Relaxed structures from a DFT study of Ti on Ru's site at the intrinsic stacking fault on (111) in Ru (Fm-3m)

They can include metastable forms, forms that only their symmetry keeps from distorting, and reference structures, such as a clean host or a free molecule. Many lattices were held, and may come from another functional. Learned potentials proposed many of the starting structures, and made any amorphous part.

A periodic cell with the fault and a point defect at one site (131 Ru and 1 Ti atoms), relaxed in r2SCAN:
132
Lattice="8.0307 -4.6366 0 0 9.2731 0 0 0 23.9451" pbc="T T T"
Ru 4.016 -2.319 0.043
Ru 6.691 -2.318 0.045
Ru -0.001 0 0.045
Ru 2.677 0 0.045
Ru 5.354 0 0.043
Ru 1.338 2.319 0.045
Ru 4.016 2.319 0.045
Ru 6.692 2.318 0.043
Ru 0 4.637 0.043
Ru 2.677 4.637 0.043
Ru 5.353 4.636 0.043
Ru 1.338 6.954 0.045
Ru 5.355 -3.092 2.23
Ru 1.338 -0.772 2.226
Ru 4.013 -0.771 2.225
Ru 6.694 -0.774 2.23
Ru 0.001 1.545 2.226
Ru 2.676 1.545 2.226
Ru 5.352 1.545 2.23
Ru 1.338 3.861 2.225
Ru 4.014 3.863 2.23
Ru 6.695 3.865 2.225
Ru 0 6.184 2.23
Ru 2.677 6.184 2.23
Ru 5.353 -1.545 4.419
Ru 8.029 -1.543 4.412
Ru 1.338 0.773 4.417
Ru 4.018 0.773 4.412
Ru 6.692 0.773 4.426
Ru 2.679 3.093 4.412
Ru 5.354 3.091 4.419
Ru 8.03 3.088 4.412
Ru 1.338 5.409 4.419
Ru 4.015 5.409 4.426
Ru 6.689 5.41 4.412
Ru 2.678 7.725 4.412
Ru 6.692 -2.318 6.595
Ru 0.006 0.003 6.589
Ru 2.671 0.003 6.589
Ru 5.355 0.001 6.586
Ru 8.029 0.001 6.586
Ru 1.338 2.312 6.589
Ru 4.016 2.319 6.595
Ru 6.692 2.317 6.586
Ru 2.678 4.637 6.586
Ru 5.353 4.637 6.586
Ru 1.338 6.954 6.595
Ru 4.015 6.953 6.586
Ru 5.359 -3.083 8.802
Ru 8.003 -3.075 8.761
Ru 4.006 -0.767 8.806
Ru 6.688 -0.782 8.802
Ru 2.704 1.561 8.761
Ru 5.348 1.554 8.802
Ru 1.338 3.853 8.806
Ru 4.02 3.855 8.802
Ru 6.701 3.869 8.806
Ru 0.01 6.183 8.802
Ru 2.667 6.183 8.802
Ru 1.338 8.469 8.761
Ti 1.338 0.773 10.948
Ru 2.687 -1.549 10.962
Ru 5.355 -1.546 10.966
Ru 4.023 0.766 10.962
Ru 6.692 0.773 10.963
Ru 0.002 3.101 10.962
Ru 2.675 3.101 10.962
Ru 5.353 3.091 10.966
Ru 8.021 3.088 10.962
Ru 1.338 5.41 10.966
Ru 4.015 5.409 10.963
Ru 6.685 5.402 10.962
Ru 5.354 -3.089 13.073
Ru 8.026 -3.089 13.09
Ru 4.009 -0.769 13.069
Ru 6.691 -0.774 13.073
Ru 2.681 1.548 13.09
Ru 5.353 1.548 13.073
Ru 1.338 3.856 13.069
Ru 4.017 3.862 13.073
Ru 6.699 3.867 13.069
Ru 0.002 6.182 13.073
Ru 2.675 6.182 13.073
Ru 1.338 8.495 13.09
Ru 5.356 -1.547 15.23
Ru 1.338 0.773 15.199
Ru 6.692 0.773 15.235
Ru 5.352 3.09 15.23
Ru 1.338 5.412 15.23
Ru 4.015 5.409 15.235
Ru 6.685 -3.858 15.251
Ru 8.022 -1.542 15.251
Ru 4.023 0.779 15.251
Ru 2.686 3.095 15.251
Ru 0.002 7.718 15.251
Ru 2.675 7.718 15.251
Ru 4.012 -2.317 17.442
Ru 6.697 -2.321 17.441
Ru 5.351 0.002 17.442
Ru 4.011 2.316 17.441
Ru 6.695 2.32 17.442
Ru 0 4.633 17.442
Ru 2.677 4.633 17.442
Ru 5.357 4.638 17.442
Ru 1.338 6.96 17.441
Ru 2.678 0 17.45
Ru 1.338 2.319 17.45
Ru 8.03 4.636 17.45
Ru 5.353 -3.091 19.618
Ru 1.338 -0.772 19.617
Ru 4.015 -0.773 19.613
Ru 6.692 -0.772 19.618
Ru 0.001 1.545 19.617
Ru 2.676 1.545 19.617
Ru 5.355 1.545 19.618
Ru 1.338 3.864 19.613
Ru 4.016 3.865 19.618
Ru 6.692 3.864 19.613
Ru -0.001 6.181 19.618
Ru 2.678 6.181 19.618
Ru 6.693 -3.864 21.806
Ru 2.676 -1.545 21.806
Ru 5.354 -1.545 21.807
Ru 1.338 0.773 21.804
Ru 4.014 0.773 21.806
Ru 6.692 0.773 21.803
Ru 0 3.09 21.806
Ru 2.677 3.09 21.806
Ru 5.354 3.091 21.807
Ru 1.338 5.409 21.807
Ru 4.015 5.409 21.803
Ru 0.001 7.728 21.806

A periodic cell with the fault and a point defect at one site (131 Ru and 1 Ti atoms), relaxed in r2SCAN:
132
Lattice="8.0307 -4.6366 0 0 9.2731 0 0 0 23.9451" pbc="T T T"
Ru 4.016 -2.318 0.044
Ru 6.693 -2.319 0.044
Ru 0.002 0.001 0.038
Ru 2.677 0 0.041
Ru 5.352 0.001 0.038
Ru 1.338 2.318 0.041
Ru 4.016 2.318 0.041
Ru 6.692 2.318 0.044
Ru 0.001 4.636 0.044
Ru 2.677 4.634 0.038
Ru 5.353 4.636 0.044
Ru 1.338 6.956 0.044
Ru 5.354 -3.091 2.236
Ru 8.029 -3.094 2.222
Ru 4.018 -0.773 2.222
Ru 6.692 -0.773 2.231
Ru 2.677 1.546 2.226
Ru 5.355 1.543 2.222
Ru 1.34 3.866 2.222
Ru 4.014 3.866 2.222
Ru 6.693 3.864 2.231
Ru 0 6.182 2.236
Ru 2.677 6.182 2.231
Ru 1.335 8.5 2.222
Ru 6.69 -3.861 4.414
Ru 5.353 -1.549 4.414
Ru 8.024 -1.542 4.416
Ru 1.343 0.775 4.414
Ru 4.011 0.775 4.414
Ru 6.695 0.775 4.414
Ru 2.677 3.086 4.414
Ru 5.36 3.095 4.416
Ru 1.335 5.41 4.414
Ru 4.019 5.41 4.414
Ru 0.001 7.724 4.414
Ru 2.677 7.72 4.416
Ru 6.7 -2.311 6.59
Ru 0.015 0.009 6.607
Ru 2.677 -0.021 6.562
Ru 5.338 0.009 6.607
Ru 8.028 -0.01 6.59
Ru 1.32 2.329 6.562
Ru 4.033 2.329 6.562
Ru 6.685 2.326 6.59
Ru 2.677 4.619 6.607
Ru 5.356 4.626 6.59
Ru 1.349 6.958 6.59
Ru 4.005 6.958 6.59
Ru 5.354 -3.091 8.801
Ru 8.001 -3.099 8.802
Ru 4.037 -0.794 8.802
Ru 6.689 -0.771 8.804
Ti 2.677 1.546 8.755
Ru 5.384 1.537 8.802
Ru 1.331 3.894 8.802
Ru 4.023 3.894 8.802
Ru 6.696 3.866 8.804
Ru 0 6.182 8.801
Ru 2.677 6.178 8.804
Ru 1.316 8.479 8.802
Ru 6.692 -3.864 10.97
Ru 2.677 -1.536 10.957
Ru 5.355 -1.546 10.97
Ru 1.339 0.773 10.979
Ru 4.015 0.773 10.979
Ru 6.693 0.772 10.97
Ru 0.008 3.086 10.957
Ru 2.677 3.091 10.979
Ru 5.346 3.086 10.957
Ru 1.339 5.41 10.97
Ru 4.015 5.41 10.97
Ru -0.001 7.727 10.97
Ru 5.354 -3.091 13.077
Ru 8.028 -3.089 13.081
Ru 4.015 -0.776 13.081
Ru 6.694 -0.774 13.069
Ru 2.677 1.546 13.07
Ru 5.357 1.547 13.081
Ru 1.335 3.865 13.081
Ru 4.018 3.865 13.081
Ru 6.691 3.863 13.069
Ru 0 6.182 13.077
Ru 2.677 6.184 13.069
Ru 1.339 8.497 13.081
Ru 6.695 -3.865 15.241
Ru 2.677 -1.541 15.224
Ru 5.354 -1.543 15.241
Ru 1.332 0.769 15.238
Ru 4.021 0.769 15.238
Ru 6.69 0.771 15.241
Ru 0.004 3.089 15.224
Ru 2.677 3.098 15.238
Ru 5.35 3.089 15.224
Ru 1.341 5.408 15.241
Ru 4.013 5.408 15.241
Ru 0 7.731 15.241
Ru 4.017 -2.319 17.445
Ru 6.691 -2.319 17.445
Ru 2.677 0.003 17.443
Ru 5.355 0 17.442
Ru 1.341 2.317 17.443
Ru 4.013 2.317 17.443
Ru 6.694 2.318 17.445
Ru 0 4.638 17.445
Ru 2.677 4.638 17.442
Ru 5.354 4.638 17.445
Ru 8.03 4.636 17.442
Ru 1.337 6.954 17.445
Ru 5.354 -3.091 19.609
Ru 1.34 -0.773 19.616
Ru 4.014 -0.773 19.616
Ru 6.693 -0.773 19.617
Ru 0.001 1.547 19.616
Ru 2.677 1.546 19.61
Ru 5.353 1.547 19.616
Ru 1.338 3.863 19.616
Ru 4.016 3.863 19.616
Ru 6.691 3.863 19.617
Ru 0 6.182 19.609
Ru 2.677 6.183 19.617
Ru 6.692 -3.863 21.804
Ru 5.354 -1.546 21.804
Ru 8.029 -1.545 21.804
Ru 1.338 0.772 21.805
Ru 4.016 0.772 21.805
Ru 6.693 0.773 21.804
Ru 2.677 3.092 21.805
Ru 5.355 3.092 21.804
Ru 1.338 5.409 21.804
Ru 4.016 5.409 21.804
Ru 0 7.727 21.804
Ru 2.677 7.726 21.804

A periodic cell with the fault and a point defect at one site (131 Ru and 1 Ti atoms), relaxed in r2SCAN:
132
Lattice="8.0307 -4.6366 0 0 9.2731 0 0 0 23.9451" pbc="T T T"
Ru 4.015 -2.318 0.045
Ru 6.693 -2.316 0.037
Ru 0 0 0.039
Ru 2.679 -0.002 0.037
Ru 1.338 2.32 0.037
Ru 4.015 2.318 0.045
Ru 6.69 2.318 0.037
Ru 0 4.636 0.045
Ru 5.352 4.635 0.037
Ru 1.341 6.954 0.037
Ru 5.354 0 0.051
Ru 2.677 4.637 0.051
Ru 5.35 -3.089 2.228
Ru 1.333 -0.77 2.226
Ru 4.019 -0.77 2.222
Ru 6.688 -0.771 2.222
Ru 0 1.539 2.226
Ru 2.681 1.548 2.228
Ru 5.354 1.541 2.222
Ru 1.342 3.866 2.222
Ru 4.012 3.866 2.222
Ru 6.698 3.867 2.226
Ru 0 6.177 2.228
Ru 2.677 6.178 2.222
Ru 6.676 -3.854 4.386
Ru 5.352 -1.553 4.417
Ru 2.661 -1.537 4.436
Ru 1.355 0.782 4.386
Ru 4.01 0.778 4.417
Ru 6.7 0.775 4.417
Ru 0 3.073 4.436
Ru 2.679 3.084 4.417
Ru 5.369 3.1 4.436
Ru 1.331 5.411 4.417
Ru 4.021 5.415 4.417
Ru 0 7.709 4.386
Ru 4.016 -2.319 6.592
Ru 6.678 -2.294 6.594
Ti 0 0 6.594
Ru 2.705 0 6.594
Ru 5.354 0 6.591
Ru 1.353 2.342 6.594
Ru 4.014 2.318 6.592
Ru 6.679 2.294 6.594
Ru 0 4.638 6.592
Ru 2.677 4.637 6.591
Ru 5.326 4.637 6.594
Ru 1.352 6.931 6.594
Ru 5.369 -3.1 8.794
Ru 1.36 -0.785 8.831
Ru 4.002 -0.779 8.803
Ru 6.705 -0.781 8.803
Ru 2.662 1.537 8.794
Ru 0 1.57 8.831
Ru 5.355 1.56 8.803
Ru 1.326 3.856 8.803
Ru 4.028 3.857 8.803
Ru 6.671 3.852 8.831
Ru 0 6.199 8.794
Ru 2.676 6.197 8.803
Ru 6.69 -3.863 10.969
Ru 2.678 -1.546 10.969
Ru 5.354 -1.546 10.966
Ru 1.34 0.774 10.969
Ru 4.015 0.773 10.966
Ru 6.693 0.773 10.966
Ru 0 3.093 10.969
Ru 2.677 3.09 10.966
Ru 5.352 3.09 10.969
Ru 1.338 5.41 10.966
Ru 4.016 5.41 10.966
Ru 0 7.725 10.969
Ru 5.355 -3.092 13.071
Ru 1.337 -0.772 13.077
Ru 4.017 -0.772 13.071
Ru 6.691 -0.772 13.071
Ru 0 1.544 13.077
Ru 2.676 1.545 13.071
Ru 5.354 1.544 13.071
Ru 1.34 3.865 13.071
Ru 4.014 3.864 13.071
Ru 6.694 3.865 13.077
Ru 0 6.183 13.071
Ru 2.677 6.181 13.071
Ru 6.692 -3.864 15.237
Ru 2.678 -1.546 15.231
Ru 5.352 -1.546 15.236
Ru 1.339 0.773 15.237
Ru 4.016 0.775 15.236
Ru 6.693 0.771 15.236
Ru 0 3.092 15.231
Ru 2.679 3.091 15.236
Ru 5.353 3.091 15.231
Ru 1.337 5.408 15.236
Ru 4.014 5.411 15.236
Ru 0 7.727 15.237
Ru 4.016 -2.319 17.44
Ru 6.692 -2.319 17.442
Ru 0 0 17.439
Ru 2.677 0 17.442
Ru 5.354 0 17.439
Ru 1.339 2.318 17.442
Ru 4.014 2.318 17.44
Ru 6.693 2.318 17.442
Ru 0 4.638 17.44
Ru 2.677 4.637 17.439
Ru 5.354 4.637 17.442
Ru 1.338 6.955 17.442
Ru 5.352 -3.09 19.612
Ru 1.339 -0.773 19.615
Ru 4.016 -0.773 19.613
Ru 6.692 -0.772 19.613
Ru 0 1.546 19.615
Ru 2.678 1.546 19.612
Ru 5.354 1.545 19.613
Ru 1.339 3.864 19.613
Ru 4.015 3.864 19.613
Ru 6.691 3.863 19.615
Ru 0 6.18 19.612
Ru 2.677 6.182 19.613
Ru 6.693 -3.864 21.801
Ru 2.676 -1.545 21.801
Ru 5.355 -1.546 21.804
Ru 1.338 0.773 21.801
Ru 4.015 0.772 21.804
Ru 6.692 0.774 21.804
Ru 0 3.09 21.801
Ru 2.676 3.091 21.804
Ru 5.355 3.092 21.801
Ru 1.339 5.41 21.804
Ru 4.016 5.409 21.804
Ru 0 7.728 21.801

A periodic cell with the fault and a point defect at one site (131 Ru and 1 Ti atoms), relaxed in r2SCAN:
132
Lattice="8.0307 -4.6366 0 0 9.2731 0 0 0 23.9451" pbc="T T T"
Ru 6.697 -2.314 0.041
Ru 2.677 -0.018 0.012
Ru 8.029 -0.006 0.041
Ru 1.323 2.327 0.012
Ru 4.031 2.327 0.012
Ru 6.688 2.323 0.041
Ru 5.356 4.63 0.041
Ru 1.345 6.957 0.041
Ru 4.009 6.957 0.041
Ru 0.017 0.01 0.056
Ru 5.337 0.01 0.056
Ru 2.677 4.617 0.056
Ru 5.354 -3.091 2.23
Ru 8.001 -3.091 2.229
Ru 4.03 -0.799 2.229
Ru 6.693 -0.773 2.23
Ti 2.677 1.546 2.227
Ru 5.384 1.546 2.229
Ru 1.323 3.89 2.229
Ru 4.03 3.89 2.229
Ru 6.691 3.863 2.23
Ru 0 6.182 2.23
Ru 2.677 6.183 2.23
Ru 1.323 8.474 2.229
Ru 2.677 -1.527 4.409
Ru 5.355 -1.538 4.424
Ru 1.323 0.764 4.45
Ru 4.031 0.764 4.45
Ru 6.686 0.768 4.424
Ru 0.016 3.082 4.409
Ru 2.677 3.109 4.45
Ru 5.338 3.082 4.409
Ru 8.03 3.099 4.424
Ru 1.346 5.406 4.424
Ru 4.008 5.406 4.424
Ru 6.698 5.405 4.424
Ru 6.69 -2.318 6.598
Ru 2.677 0.005 6.599
Ru 5.358 -0.003 6.595
Ru 8.03 0.002 6.598
Ru 1.343 2.316 6.599
Ru 4.011 2.316 6.599
Ru 6.694 2.319 6.598
Ru 2.677 4.642 6.595
Ru 5.355 4.638 6.598
Ru 8.026 4.634 6.595
Ru 1.338 6.953 6.598
Ru 4.016 6.953 6.598
Ru 5.354 -3.091 8.795
Ru 8.029 -3.091 8.807
Ru 4.016 -0.774 8.807
Ru 6.691 -0.772 8.801
Ru 2.677 1.546 8.807
Ru 5.355 1.546 8.807
Ru 1.337 3.865 8.807
Ru 4.017 3.865 8.807
Ru 6.694 3.865 8.801
Ru 0 6.182 8.795
Ru 2.677 6.18 8.801
Ru 1.338 8.499 8.807
Ru 6.692 -3.864 10.964
Ru 2.677 -1.545 10.967
Ru 5.354 -1.546 10.964
Ru 1.338 0.773 10.967
Ru 4.015 0.773 10.967
Ru 6.693 0.773 10.964
Ru 0 3.091 10.967
Ru 2.677 3.091 10.967
Ru 5.354 3.091 10.967
Ru 1.338 5.41 10.964
Ru 4.016 5.41 10.964
Ru 0 7.727 10.964
Ru 5.354 -3.091 13.07
Ru 1.338 -0.773 13.072
Ru 4.016 -0.773 13.072
Ru 6.692 -0.773 13.071
Ru 0 1.545 13.072
Ru 2.677 1.546 13.073
Ru 5.354 1.545 13.072
Ru 1.339 3.864 13.072
Ru 4.015 3.864 13.072
Ru 6.693 3.864 13.071
Ru 0 6.182 13.07
Ru 2.677 6.182 13.071
Ru 6.692 -3.863 15.233
Ru 5.353 -1.546 15.233
Ru 8.029 -1.544 15.233
Ru 1.337 0.772 15.234
Ru 4.017 0.772 15.234
Ru 6.692 0.773 15.233
Ru 2.677 3.093 15.234
Ru 5.356 3.092 15.233
Ru 1.338 5.409 15.233
Ru 4.016 5.409 15.233
Ru 0 7.727 15.233
Ru 2.677 7.725 15.233
Ru 4.015 -2.318 17.439
Ru 6.692 -2.318 17.439
Ru 0 0 17.436
Ru 2.677 0 17.437
Ru 5.354 0 17.436
Ru 1.339 2.318 17.437
Ru 4.015 2.318 17.437
Ru 6.692 2.318 17.439
Ru 0 4.636 17.439
Ru 2.677 4.636 17.436
Ru 5.354 4.636 17.439
Ru 1.339 6.955 17.439
Ru 5.354 -3.091 19.619
Ru 8.029 -3.092 19.607
Ru 4.017 -0.774 19.607
Ru 6.693 -0.773 19.615
Ru 2.677 1.546 19.608
Ru 5.355 1.544 19.607
Ru 1.339 3.866 19.607
Ru 4.015 3.866 19.607
Ru 6.691 3.863 19.615
Ru 0 6.182 19.619
Ru 2.677 6.183 19.615
Ru 1.337 8.5 19.607
Ru 6.689 -3.863 21.798
Ru 5.355 -1.549 21.798
Ru 8.027 -1.543 21.803
Ru 1.343 0.775 21.799
Ru 4.011 0.775 21.799
Ru 6.696 0.774 21.798
Ru 2.677 3.086 21.799
Ru 5.358 3.093 21.803
Ru 1.336 5.412 21.798
Ru 4.018 5.412 21.798
Ru -0.001 7.724 21.798
Ru 2.677 7.723 21.803

A periodic cell with the fault and a point defect at one site (131 Ru and 1 Ti atoms), relaxed in r2SCAN:
132
Lattice="8.0307 -4.6366 0 0 9.2731 0 0 0 23.9451" pbc="T T T"
Ru 4.015 -2.318 0.044
Ru 6.679 -2.295 0.044
Ti 0 0 0.044
Ru 2.704 0 0.044
Ru 5.354 0 0.044
Ru 1.352 2.342 0.044
Ru 4.015 2.318 0.044
Ru 6.679 2.295 0.044
Ru 0 4.637 0.044
Ru 2.677 4.637 0.044
Ru 5.327 4.637 0.044
Ru 1.352 6.931 0.044
Ru 5.37 -3.101 2.218
Ru 4.009 -0.779 2.232
Ru 6.701 -0.776 2.232
Ru 2.66 1.536 2.218
Ru 5.352 1.554 2.232
Ru 1.33 3.861 2.232
Ru 4.022 3.858 2.232
Ru 0 6.201 2.218
Ru 2.679 6.191 2.232
Ru 1.357 -0.784 2.262
Ru 0 1.567 2.262
Ru 6.673 3.853 2.262
Ru 6.698 -3.867 4.424
Ru 2.68 -1.547 4.423
Ru 5.354 -1.542 4.426
Ru 1.333 0.769 4.424
Ru 4.019 0.771 4.426
Ru 6.689 0.771 4.426
Ru 0 3.094 4.423
Ru 2.677 3.095 4.426
Ru 5.351 3.089 4.423
Ru 1.342 5.407 4.426
Ru 4.012 5.407 4.426
Ru 0 7.734 4.424
Ru 4.015 -2.318 6.592
Ru 6.69 -2.317 6.601
Ru 0 0 6.599
Ru 2.679 0.001 6.601
Ru 5.354 0 6.587
Ru 1.34 2.319 6.601
Ru 4.015 2.318 6.592
Ru 6.692 2.316 6.601
Ru 0 4.636 6.592
Ru 2.677 4.637 6.587
Ru 5.352 4.638 6.601
Ru 1.339 6.953 6.601
Ru 5.356 -3.092 8.805
Ru 1.338 -0.773 8.804
Ru 4.015 -0.772 8.802
Ru 6.692 -0.774 8.802
Ru 0 1.545 8.804
Ru 2.675 1.544 8.805
Ru 5.355 1.546 8.802
Ru 1.339 3.863 8.802
Ru 4.016 3.865 8.802
Ru 6.693 3.864 8.804
Ru 0 6.185 8.805
Ru 2.676 6.182 8.802
Ru 6.692 -3.863 10.964
Ru 2.678 -1.546 10.963
Ru 5.354 -1.545 10.964
Ru 1.339 0.773 10.964
Ru 4.016 0.772 10.964
Ru 6.692 0.773 10.964
Ru 0 3.092 10.963
Ru 2.677 3.092 10.964
Ru 5.353 3.091 10.963
Ru 1.339 5.409 10.964
Ru 4.015 5.409 10.964
Ru 0 7.727 10.964
Ru 5.353 -3.091 13.071
Ru 1.339 -0.773 13.07
Ru 4.016 -0.772 13.07
Ru 6.692 -0.773 13.07
Ru 0 1.546 13.07
Ru 2.678 1.546 13.071
Ru 5.354 1.545 13.07
Ru 1.339 3.864 13.07
Ru 4.015 3.864 13.07
Ru 6.692 3.863 13.07
Ru 0 6.181 13.071
Ru 2.677 6.182 13.07
Ru 6.693 -3.864 15.23
Ru 2.675 -1.544 15.228
Ru 5.355 -1.546 15.232
Ru 1.338 0.773 15.23
Ru 4.015 0.772 15.232
Ru 6.692 0.774 15.232
Ru 0 3.088 15.228
Ru 2.676 3.091 15.232
Ru 5.356 3.092 15.228
Ru 1.339 5.41 15.232
Ru 4.016 5.408 15.232
Ru 0 7.728 15.23
Ru 4.015 -2.318 17.441
Ru 6.692 -2.316 17.433
Ru 0 0 17.435
Ru 2.679 -0.001 17.433
Ru 5.354 0 17.446
Ru 1.339 2.321 17.433
Ru 4.015 2.318 17.441
Ru 6.69 2.317 17.433
Ru 0 4.637 17.441
Ru 2.677 4.637 17.446
Ru 5.352 4.635 17.433
Ru 1.34 6.954 17.433
Ru 5.351 -3.089 19.611
Ru 1.333 -0.769 19.609
Ru 4.019 -0.771 19.607
Ru 6.689 -0.771 19.607
Ru 0 1.539 19.609
Ru 2.68 1.547 19.611
Ru 5.354 1.542 19.607
Ru 1.342 3.866 19.607
Ru 4.012 3.866 19.607
Ru 6.698 3.867 19.609
Ru 0 6.179 19.611
Ru 2.677 6.178 19.607
Ru 6.673 -3.853 21.772
Ru 5.352 -1.554 21.801
Ru 2.66 -1.536 21.816
Ru 1.357 0.784 21.772
Ru 4.009 0.779 21.801
Ru 6.701 0.776 21.801
Ru 0 3.072 21.816
Ru 2.679 3.082 21.801
Ru 5.37 3.101 21.816
Ru 1.33 5.412 21.801
Ru 4.022 5.415 21.801
Ru 0 7.706 21.772
